Relaxed point defects in MgZn2S3 (Cmc21)

Each is one defect in a periodic cell, named by the atoms that it adds and removes. Nearby atoms may have rearranged, and its site needn't be the most stable one. Unless it was free, the lattice is the bulk crystal's, which may come from another functional.

One interstitial Fe atom (FeMg12S36Zn24, charge +2, atomic moments summing to 3.8 μB), relaxed in r2SCAN:
73
Lattice="-11.6438 0 0 -5.8219 10.0842 0 0 0 -12.6345" pbc="T T T"
Mg -11.641 7.829 -12.6
S -5.818 2.172 -11.9
S -5.82 8.857 -11.911
S -9.67 2.26 -11.818
S -1.969 2.259 -11.815
S -11.649 5.357 -11.758
S -7.823 5.638 -11.837
S -3.819 5.638 -11.836
S -13.655 8.964 -11.828
S -9.627 8.965 -11.825
Fe -11.649 3.209 -10.628
Mg -5.822 2.244 -9.456
Zn -7.756 5.652 -9.503
Zn -3.898 5.653 -9.503
Zn -13.635 8.963 -9.499
Zn -9.657 8.962 -9.498
Mg -5.823 8.969 -9.48
Zn -9.454 2.244 -9.416
Zn -2.195 2.246 -9.409
Mg -11.645 5.738 -9.234
S -11.642 1.35 -8.873
S -5.826 4.573 -8.758
S -13.659 4.452 -8.699
S -9.635 4.452 -8.703
S -15.469 7.825 -8.669
S -7.822 7.825 -8.669
S -11.644 8.035 -8.71
S -7.763 1.038 -8.614
S -3.885 1.035 -8.614
Zn -7.759 1.103 -6.251
Zn -3.87 1.104 -6.25
Mg -11.642 1.199 -6.327
Zn -13.62 4.477 -6.309
Zn -9.665 4.475 -6.312
Mg -5.823 4.515 -6.303
Zn -15.494 7.843 -6.321
Zn -7.787 7.842 -6.32
Mg -11.643 7.917 -6.261
S -11.643 5.542 -5.662
S -5.821 8.933 -5.683
S -5.817 2.181 -5.581
S -9.626 2.293 -5.529
S -2.011 2.295 -5.525
S -7.832 5.654 -5.524
S -3.812 5.655 -5.525
S -13.66 9.007 -5.471
S -9.624 9.007 -5.471
Zn -9.685 2.256 -3.189
Zn -1.966 2.256 -3.184
Mg -11.645 5.585 -3.211
Zn -7.783 5.62 -3.185
Zn -3.871 5.619 -3.187
Mg -5.824 8.93 -3.235
Mg -5.823 2.225 -3.145
Zn -13.61 8.96 -3.135
Zn -9.689 8.959 -3.136
S -11.646 1.185 -2.513
S -5.825 4.562 -2.462
S -13.645 4.449 -2.371
S -9.648 4.447 -2.372
S -15.475 7.803 -2.368
S -7.818 7.804 -2.368
S -11.647 7.887 -2.397
S -7.841 1.084 -2.347
S -3.807 1.083 -2.348
Mg -11.644 1.025 -0.121
Zn -13.695 4.466 -0.077
Zn -9.594 4.468 -0.075
Zn -7.689 1.027 -0.049
Zn -3.951 1.024 -0.049
Mg -5.821 4.508 -0.035
Zn -15.515 7.819 -0.049
Zn -7.764 7.818 -0.048

One interstitial Fe atom (FeMg12S36Zn24, charge +4, atomic moments summing to 3.8 μB), loosely relaxed in r2SCAN:
73
Lattice="-11.6438 0 0 -5.8219 10.0842 0 0 0 -12.6345" pbc="T T T"
Mg -11.639 7.864 -12.593
S -5.806 2.18 -11.893
S -5.818 8.79 -11.901
S -9.745 2.276 -11.807
S -1.89 2.282 -11.799
S -7.829 5.623 -11.825
S -3.817 5.624 -11.816
S -13.667 8.963 -11.808
S -9.61 8.961 -11.81
S -11.645 5.339 -11.737
Fe -11.631 3.156 -10.843
Zn -7.77 5.648 -9.493
Zn -3.907 5.65 -9.481
Zn -13.646 8.974 -9.477
Zn -9.66 8.977 -9.484
Mg -5.826 8.953 -9.471
Mg -5.824 2.258 -9.443
Zn -9.507 2.254 -9.323
Zn -2.147 2.271 -9.316
Mg -11.659 5.759 -9.185
S -11.648 1.343 -8.879
S -5.837 4.584 -8.752
S -13.662 4.473 -8.67
S -9.653 4.463 -8.691
S -15.466 7.82 -8.662
S -7.833 7.82 -8.67
S -11.647 8.064 -8.71
S -7.772 1.054 -8.62
S -3.872 1.053 -8.617
Zn -7.742 1.101 -6.265
Zn -3.854 1.105 -6.264
Mg -11.629 1.195 -6.322
Zn -13.606 4.49 -6.293
Zn -9.658 4.48 -6.305
Mg -5.811 4.516 -6.308
Zn -15.476 7.838 -6.329
Zn -7.777 7.841 -6.341
Mg -11.633 7.931 -6.269
S -11.635 5.555 -5.661
S -5.818 8.922 -5.695
S -5.808 2.174 -5.583
S -9.611 2.297 -5.533
S -2.009 2.303 -5.528
S -7.835 5.666 -5.519
S -3.809 5.663 -5.511
S -13.664 9.016 -5.46
S -9.61 9.016 -5.458
Mg -5.832 8.913 -3.257
Zn -9.687 2.256 -3.203
Zn -1.973 2.26 -3.199
Mg -11.66 5.606 -3.217
Zn -7.797 5.619 -3.19
Zn -3.889 5.622 -3.184
Mg -5.833 2.229 -3.15
Zn -13.623 8.968 -3.133
Zn -9.695 8.963 -3.134
S -11.65 1.181 -2.551
S -5.838 4.569 -2.464
S -13.652 4.447 -2.378
S -9.664 4.443 -2.389
S -15.476 7.799 -2.365
S -7.826 7.797 -2.366
S -11.653 7.905 -2.389
S -7.851 1.09 -2.335
S -3.801 1.088 -2.34
Mg -11.64 0.893 -0.194
Zn -7.602 0.977 -0.065
Zn -4.002 0.979 -0.063
Zn -13.702 4.513 -0.104
Zn -9.586 4.51 -0.114
Zn -15.501 7.791 -0.05
Zn -7.771 7.789 -0.051
Mg -5.82 4.516 -0.038

One interstitial Fe atom (FeMg12S36Zn24, atomic moments summing to 2 μB), loosely relaxed in r2SCAN:
73
Lattice="-11.6438 0 0 -5.8219 10.0842 0 0 0 -12.6345" pbc="T T T"
Mg -11.655 1.149 -12.62
Zn -9.725 4.47 -12.614
Mg -5.856 4.504 -12.629
Mg -11.65 7.865 -12.601
S -5.844 2.169 -11.917
S -2.025 2.306 -11.892
S -11.717 5.512 -11.892
S -3.82 5.608 -11.907
S -5.825 8.883 -11.934
S -9.641 2.278 -11.823
S -7.863 5.65 -11.828
S -13.659 9.009 -11.824
S -9.632 9.019 -11.837
Fe -13.731 4.421 -10.569
Mg -5.799 2.244 -9.477
Zn -9.671 2.266 -9.485
Zn -7.778 5.634 -9.491
Mg -5.828 8.933 -9.499
Zn -13.598 8.995 -9.486
Zn -9.658 9.01 -9.501
Zn -1.919 2.254 -9.423
Mg -11.577 5.636 -9.417
Zn -3.864 5.654 -9.434
S -11.615 1.174 -8.779
S -5.817 4.584 -8.772
S -11.616 7.975 -8.762
S -7.814 1.101 -8.672
S -3.792 1.106 -8.676
S -9.599 4.45 -8.661
S -15.459 7.842 -8.679
S -7.83 7.817 -8.665
S -13.514 4.522 -8.428
Mg -11.627 1.146 -6.338
Zn -7.775 1.121 -6.333
Zn -3.858 1.11 -6.339
Zn -9.663 4.471 -6.325
Mg -5.831 4.511 -6.332
Zn -7.778 7.842 -6.322
Zn -15.503 7.861 -6.341
Mg -11.641 7.896 -6.325
Zn -13.584 4.492 -6.113
S -5.812 2.177 -5.611
S -11.594 5.571 -5.58
S -5.819 8.903 -5.598
S -9.631 2.285 -5.508
S -1.997 2.253 -5.515
S -7.824 5.652 -5.506
S -3.846 5.674 -5.518
S -13.651 9.017 -5.514
S -9.632 9.014 -5.506
Mg -5.832 2.229 -3.167
Zn -1.962 2.195 -3.192
Zn -9.688 2.264 -3.165
Mg -11.587 5.634 -3.159
Zn -7.795 5.621 -3.163
Zn -3.931 5.662 -3.193
Zn -13.613 8.984 -3.171
Zn -9.688 8.984 -3.164
Mg -5.823 8.953 -3.152
S -13.65 4.462 -2.552
S -7.836 1.09 -2.357
S -3.828 1.091 -2.365
S -11.643 1.202 -2.435
S -5.838 4.562 -2.443
S -15.461 7.821 -2.351
S -7.834 7.813 -2.358
S -11.65 7.944 -2.418
S -9.638 4.449 -2.33
Zn -13.621 4.464 -0.334
Zn -7.793 1.107 -0.015
Zn -3.883 1.132 -0.017
Zn -15.491 7.819 -0.001
Zn -7.788 7.835 -0.017

One interstitial Fe atom (FeMg12S36Zn24, charge -2, atomic moments summing to 1.9 μB), loosely relaxed in r2SCAN:
73
Lattice="-11.6438 0 0 -5.8219 10.0842 0 0 0 -12.6345" pbc="T T T"
Mg -5.852 4.45 -12.57
Zn -15.491 7.805 -12.6
Zn -7.799 7.806 -12.598
S -11.617 5.79 -12.093
S -5.821 2.116 -11.903
S -9.579 2.182 -11.865
S -2.048 2.153 -11.889
S -5.82 8.863 -11.916
S -7.831 5.615 -11.795
S -3.872 5.619 -11.785
S -13.665 8.977 -11.781
S -9.617 9.009 -11.795
Fe -11.757 3.74 -11.556
Zn -12.987 2.627 -9.656
Zn -10.494 2.744 -9.707
Mg -11.639 5.429 -9.536
Mg -5.808 8.928 -9.462
Mg -5.794 2.122 -9.419
Zn -7.795 5.59 -9.441
Zn -3.881 5.594 -9.422
Zn -13.556 9.005 -9.395
Zn -9.698 9.028 -9.412
S -5.835 4.515 -8.764
S -11.621 7.832 -8.774
S -7.831 1.084 -8.696
S -3.707 1.129 -8.712
S -15.457 7.79 -8.666
S -7.812 7.79 -8.672
S -11.611 1.008 -8.522
S -13.718 4.541 -8.49
S -9.572 4.52 -8.477
Zn -7.747 1.074 -6.43
Zn -3.833 1.103 -6.43
Mg -5.827 4.468 -6.335
Zn -15.51 7.816 -6.342
Mg -11.631 7.795 -6.34
Zn -7.755 7.816 -6.346
Mg -11.618 1.097 -6.165
Zn -13.612 4.469 -6.203
Zn -9.669 4.457 -6.192
S -5.8 2.14 -5.612
S -9.623 8.983 -5.554
S -9.579 2.242 -5.456
S -2.01 2.255 -5.459
S -11.641 5.507 -5.46
S -7.785 5.644 -5.46
S -3.863 5.641 -5.464
S -5.812 8.822 -5.508
S -13.641 8.966 -5.539
Mg -5.824 2.203 -3.188
Zn -13.612 8.968 -3.217
Zn -9.671 8.965 -3.231
Zn -9.651 2.225 -3.139
Zn -1.981 2.231 -3.14
Zn -7.762 5.606 -3.141
Zn -3.913 5.616 -3.149
Mg -5.822 8.897 -3.087
Mg -11.648 5.575 -2.999
S -11.64 1.17 -2.46
S -11.639 7.961 -2.485
S -7.8 1.045 -2.359
S -3.838 1.048 -2.389
S -13.713 4.429 -2.37
S -9.599 4.418 -2.36
S -5.832 4.521 -2.388
S -15.436 7.794 -2.317
S -7.853 7.789 -2.319
Zn -3.894 1.073 -0.051
Zn -13.748 4.443 -0.052
Mg -11.639 8.055 -0.057
Zn -7.753 1.048 -0.009
Mg -11.63 1.124 -0.013
Zn -9.644 4.414 -0.025

One interstitial Fe atom (FeMg12S36Zn24, charge -4), relaxed in r2SCAN:
73
Lattice="-11.6438 0 0 -5.8219 10.0842 0 0 0 -12.6345" pbc="T T T"
Mg -11.402 1.46 -12.555
Mg -6.067 4.463 -12.577
S -11.973 5.719 -12.581
Zn -15.503 7.832 -12.607
Zn -7.75 7.847 -12.574
Zn -9.967 4.196 -12.324
S -5.703 2.135 -11.961
S -5.782 9.004 -11.988
S -9.177 1.997 -11.822
S -1.956 2.096 -11.813
S -8.02 5.652 -11.785
S -4.087 5.658 -11.815
S -13.576 8.849 -11.798
S -9.595 9.056 -11.821
Fe -12.198 3.79 -11.572
Zn -10.571 2.882 -10.05
Mg -11.622 5.376 -9.71
Zn -13.067 2.587 -9.572
Mg -5.765 2.131 -9.487
Zn -3.884 5.597 -9.456
Mg -5.786 9.03 -9.544
Zn -7.855 5.603 -9.448
Zn -13.497 8.969 -9.432
Zn -9.657 9.038 -9.448
S -5.857 4.515 -8.789
S -11.558 7.773 -8.822
S -7.727 1.027 -8.683
S -3.685 1.145 -8.713
S -15.462 7.819 -8.709
S -7.755 7.829 -8.688
S -11.534 1.091 -8.559
S -9.605 4.512 -8.451
S -13.696 4.602 -8.469
Zn -7.699 1.053 -6.429
Zn -3.802 1.113 -6.432
Mg -5.863 4.466 -6.366
Mg -11.599 7.687 -6.361
Zn -15.518 7.835 -6.383
Zn -7.724 7.831 -6.361
Mg -11.556 1.125 -6.211
Zn -13.563 4.525 -6.17
Zn -9.713 4.475 -6.172
S -5.765 2.15 -5.607
S -13.603 8.921 -5.591
S -9.62 8.975 -5.603
S -1.964 2.254 -5.511
S -7.792 5.662 -5.462
S -3.903 5.657 -5.527
S -5.795 8.86 -5.505
S -9.521 2.237 -5.446
S -11.634 5.493 -5.273
Zn -13.572 8.92 -3.268
Zn -9.633 8.947 -3.274
Mg -5.784 2.204 -3.179
Zn -1.934 2.189 -3.191
Zn -3.997 5.635 -3.216
Zn -9.61 2.253 -3.119
Zn -7.847 5.584 -3.128
Mg -5.8 8.943 -3.059
S -13.875 4.364 -2.5
Mg -11.704 5.531 -2.535
S -11.588 7.997 -2.531
S -7.741 0.993 -2.418
S -3.796 1.024 -2.437
S -11.595 1.2 -2.434
S -5.883 4.526 -2.404
S -15.424 7.791 -2.346
S -7.82 7.791 -2.324
S -9.571 4.371 -2.247
Zn -14.038 4.435 -0.193
Zn -7.507 0.871 -0.078
Zn -3.761 1.156 -0.089
Mg -11.543 7.969 -0.083

One interstitial Fe atom (FeMg12S36Zn24, charge -3, atomic moments summing to 1.2 μB), relaxed in r2SCAN:
73
Lattice="-11.6438 0 0 -5.8219 10.0842 0 0 0 -12.6345" pbc="T T T"
Mg -6.005 4.458 -12.592
Zn -15.511 7.836 -12.614
Zn -7.793 7.797 -12.6
S -11.856 5.733 -12.502
Zn -9.86 4.243 -12.428
S -5.828 8.919 -11.962
S -5.751 2.127 -11.935
S -1.981 2.129 -11.909
S -9.396 2.006 -11.822
S -7.97 5.615 -11.778
S -4.063 5.674 -11.776
S -13.616 8.896 -11.795
S -9.601 9.039 -11.812
Fe -12.09 3.714 -11.602
Zn -10.544 2.915 -9.907
Mg -11.626 5.41 -9.735
Zn -13.094 2.574 -9.606
Mg -5.755 2.132 -9.453
Mg -5.773 9.014 -9.511
Zn -7.818 5.605 -9.434
Zn -3.896 5.617 -9.41
Zn -13.499 8.984 -9.422
Zn -9.651 9.032 -9.434
S -5.846 4.512 -8.762
S -11.564 7.787 -8.826
S -7.741 1.048 -8.69
S -3.653 1.153 -8.733
S -15.444 7.83 -8.685
S -7.753 7.827 -8.687
S -11.534 1.101 -8.571
S -13.683 4.601 -8.508
S -9.603 4.567 -8.448
Zn -7.698 1.06 -6.433
Zn -3.79 1.111 -6.441
Mg -11.599 7.701 -6.361
Zn -15.501 7.829 -6.364
Zn -7.728 7.821 -6.36
Mg -5.842 4.464 -6.338
Mg -11.565 1.131 -6.21
Zn -13.546 4.519 -6.207
Zn -9.704 4.481 -6.164
S -5.756 2.139 -5.614
S -13.598 8.937 -5.58
S -9.616 8.977 -5.603
S -9.524 2.244 -5.462
S -1.97 2.269 -5.509
S -3.867 5.646 -5.516
S -7.784 5.656 -5.459
S -5.795 8.856 -5.534
S -11.631 5.498 -5.289
Zn -13.588 8.937 -3.256
Zn -9.638 8.943 -3.278
Mg -5.798 2.197 -3.188
Zn -1.961 2.213 -3.187
Zn -3.954 5.618 -3.207
Zn -9.615 2.244 -3.141
Zn -7.822 5.579 -3.134
Mg -5.807 8.906 -3.102
Mg -11.679 5.557 -2.615
S -11.611 1.175 -2.501
S -11.603 8.008 -2.516
S -7.764 1.01 -2.388
S -3.81 1.022 -2.435
S -13.828 4.381 -2.419
S -5.861 4.521 -2.41
S -9.572 4.368 -2.264
S -15.429 7.787 -2.339
S -7.828 7.779 -2.332
Zn -3.823 1.102 -0.094
Zn -13.983 4.537 -0.093
Mg -11.586 8.017 -0.079
Zn -7.618 0.945 -0.039
Mg -11.507 1.216 -0.04

One interstitial Fe atom (FeMg12S36Zn24, charge -1, atomic moments summing to 1.2 μB), relaxed in r2SCAN:
73
Lattice="-11.6438 0 0 -5.8219 10.0842 0 0 0 -12.6345" pbc="T T T"
Mg -11.661 1.207 -12.61
Zn -15.48 7.834 -12.621
Zn -7.759 7.852 -12.63
S -11.405 5.688 -12.089
S -5.826 2.168 -11.942
S -2.016 2.327 -11.888
S -3.804 5.656 -11.873
S -5.801 8.933 -11.944
S -9.622 2.318 -11.833
S -7.735 5.668 -11.81
S -13.635 9.016 -11.826
S -9.581 9.064 -11.821
Fe -2.457 4.16 -10.506
Mg -11.676 5.576 -9.66
Zn -9.672 2.263 -9.483
Mg -5.72 2.278 -9.496
Zn -7.828 5.611 -9.463
Mg -5.84 8.945 -9.508
Zn -13.607 8.983 -9.475
Zn -9.703 8.969 -9.481
Zn -3.975 5.62 -9.392
Zn -1.989 2.192 -9.337
S -11.624 1.168 -8.754
S -11.648 7.901 -8.808
S -7.784 1.112 -8.7
S -9.687 4.458 -8.707
S -5.921 4.562 -8.678
S -15.492 7.837 -8.677
S -7.836 7.812 -8.68
S -3.852 1.015 -8.58
S -13.515 4.637 -8.478
Zn -7.784 1.11 -6.369
Zn -9.716 4.481 -6.37
Mg -11.669 7.819 -6.37
Mg -11.658 1.139 -6.32
Zn -3.891 1.073 -6.268
Mg -5.845 4.498 -6.261
Zn -15.526 7.832 -6.346
Zn -7.786 7.831 -6.345
Zn -13.616 4.462 -6.21
S -5.843 2.157 -5.573
S -5.84 8.889 -5.585
S -13.66 9 -5.552
S -2.025 2.245 -5.477
S -9.641 2.282 -5.547
S -11.632 5.528 -5.544
S -7.86 5.646 -5.523
S -3.848 5.66 -5.471
S -9.66 8.955 -5.516
Zn -9.685 2.25 -3.208
Zn -7.776 5.631 -3.194
Zn -13.621 8.997 -3.212
Zn -9.68 8.984 -3.19
Mg -5.835 2.22 -3.141
Zn -1.957 2.257 -3.139
Mg -11.598 5.616 -3.117
Zn -3.874 5.65 -3.135
Mg -5.828 8.956 -3.139
S -5.827 4.562 -2.453
S -11.656 7.971 -2.478
S -7.847 1.085 -2.356
S -3.821 1.085 -2.376
S -11.635 1.209 -2.436
S -9.594 4.428 -2.389
S -13.63 4.477 -2.402
S -15.454 7.838 -2.349
S -7.837 7.811 -2.348
Zn -9.53 4.496 -0.054
Zn -13.388 4.596 -0.115
Zn -7.796 1.114 -0.003
Zn -3.826 1.166 -0.027
Mg -5.758 4.51 -0.002
Mg -11.582 8.004 -0.045

One interstitial Fe atom (FeMg12S36Zn24, charge +1, atomic moments summing to 2.9 μB), relaxed in r2SCAN:
73
Lattice="-11.6438 0 0 -5.8219 10.0842 0 0 0 -12.6345" pbc="T T T"
Mg -11.642 7.804 -12.595
S -5.819 2.164 -11.91
S -5.82 8.871 -11.917
S -9.64 2.27 -11.849
S -2 2.272 -11.847
S -11.643 5.398 -11.828
S -7.82 5.643 -11.835
S -3.822 5.643 -11.835
S -13.65 8.965 -11.825
S -9.633 8.964 -11.824
Fe -11.648 3.153 -10.634
Mg -5.821 2.242 -9.47
Zn -7.774 5.639 -9.495
Zn -3.883 5.642 -9.495
Zn -13.625 8.974 -9.492
Zn -9.665 8.975 -9.492
Mg -5.822 8.951 -9.477
Zn -9.557 2.245 -9.424
Zn -2.092 2.25 -9.419
Mg -11.648 5.69 -9.337
S -11.646 1.239 -8.8
S -5.827 4.571 -8.761
S -13.666 4.469 -8.672
S -9.634 4.465 -8.675
S -15.461 7.82 -8.667
S -7.829 7.818 -8.668
S -11.644 7.997 -8.726
S -7.792 1.067 -8.643
S -3.854 1.065 -8.641
Zn -7.767 1.11 -6.286
Zn -3.866 1.109 -6.283
Mg -11.642 1.177 -6.324
Zn -13.616 4.479 -6.31
Zn -9.666 4.478 -6.312
Mg -5.822 4.513 -6.312
Zn -15.497 7.844 -6.323
Zn -7.782 7.846 -6.324
Mg -11.642 7.901 -6.28
S -5.818 2.18 -5.585
S -11.642 5.541 -5.636
S -5.819 8.917 -5.644
S -9.626 2.29 -5.52
S -2.011 2.291 -5.517
S -7.825 5.657 -5.522
S -3.817 5.655 -5.521
S -13.655 9.011 -5.484
S -9.628 9.01 -5.483
Zn -9.68 2.257 -3.18
Zn -1.97 2.258 -3.176
Mg -11.647 5.586 -3.195
Zn -7.783 5.622 -3.184
Zn -3.875 5.622 -3.185
Mg -5.824 8.941 -3.203
Mg -5.823 2.223 -3.143
Zn -13.605 8.967 -3.142
Zn -9.693 8.966 -3.142
S -11.645 1.195 -2.49
S -5.827 4.563 -2.453
S -13.655 4.455 -2.377
S -9.642 4.453 -2.377
S -15.471 7.807 -2.365
S -7.823 7.807 -2.365
S -11.648 7.896 -2.404
S -7.836 1.082 -2.347
S -3.811 1.081 -2.346
Mg -11.643 1.072 -0.077
Zn -13.672 4.471 -0.064
Zn -9.611 4.47 -0.064
Zn -7.73 1.047 -0.026
Zn -3.907 1.045 -0.023
Mg -5.821 4.501 -0.017
Zn -15.512 7.825 -0.037
Zn -7.768 7.824 -0.038

One interstitial Fe atom (FeMg12S36Zn24, charge +3, atomic moments summing to 4.5 μB), relaxed in r2SCAN:
73
Lattice="-11.6438 0 0 -5.8219 10.0842 0 0 0 -12.6345" pbc="T T T"
Mg -11.644 7.877 -12.602
S -5.817 2.182 -11.886
S -5.822 8.795 -11.893
S -9.761 2.286 -11.802
S -1.883 2.294 -11.791
S -7.827 5.622 -11.824
S -3.815 5.619 -11.821
S -13.673 8.97 -11.811
S -9.617 8.971 -11.812
S -11.642 5.354 -11.737
Fe -11.642 3.191 -10.853
Zn -3.892 5.65 -9.482
Zn -7.754 5.65 -9.488
Mg -5.824 8.936 -9.458
Zn -13.644 8.972 -9.473
Zn -9.651 8.973 -9.477
Mg -5.822 2.255 -9.433
Zn -9.52 2.251 -9.318
Zn -2.125 2.254 -9.296
Mg -11.642 5.759 -9.157
S -11.643 1.318 -8.867
S -5.823 4.58 -8.756
S -13.646 4.466 -8.684
S -9.642 4.462 -8.692
S -15.461 7.817 -8.66
S -7.833 7.816 -8.662
S -11.645 8.066 -8.71
S -7.779 1.055 -8.625
S -3.871 1.052 -8.623
Zn -7.764 1.106 -6.256
Zn -3.872 1.106 -6.254
Mg -11.643 1.187 -6.302
Zn -13.612 4.488 -6.284
Zn -9.663 4.485 -6.291
Mg -5.82 4.519 -6.303
Zn -15.489 7.838 -6.314
Zn -7.793 7.836 -6.316
Mg -11.644 7.945 -6.258
S -11.637 5.564 -5.674
S -5.821 8.92 -5.697
S -5.819 2.182 -5.597
S -9.628 2.298 -5.536
S -2.012 2.3 -5.531
S -7.828 5.654 -5.521
S -3.809 5.653 -5.521
S -13.668 9.016 -5.468
S -9.618 9.015 -5.47
Mg -5.826 8.9 -3.26
Mg -5.826 2.229 -3.166
Zn -9.69 2.253 -3.205
Zn -1.963 2.254 -3.201
Mg -11.644 5.61 -3.228
Zn -7.777 5.621 -3.19
Zn -3.876 5.62 -3.191
Zn -13.616 8.963 -3.138
Zn -9.688 8.963 -3.141
S -11.647 1.166 -2.543
S -5.825 4.558 -2.465
S -13.634 4.447 -2.391
S -9.658 4.445 -2.393
S -15.473 7.8 -2.365
S -7.826 7.802 -2.366
S -11.649 7.902 -2.388
S -7.847 1.092 -2.341
S -3.804 1.093 -2.342
Mg -11.65 0.896 -0.189
Zn -7.609 0.981 -0.076
Zn -4.02 0.985 -0.073
Zn -13.7 4.517 -0.122
Zn -9.58 4.514 -0.123
Zn -15.509 7.79 -0.054
Zn -7.776 7.793 -0.056
Mg -5.822 4.514 -0.048
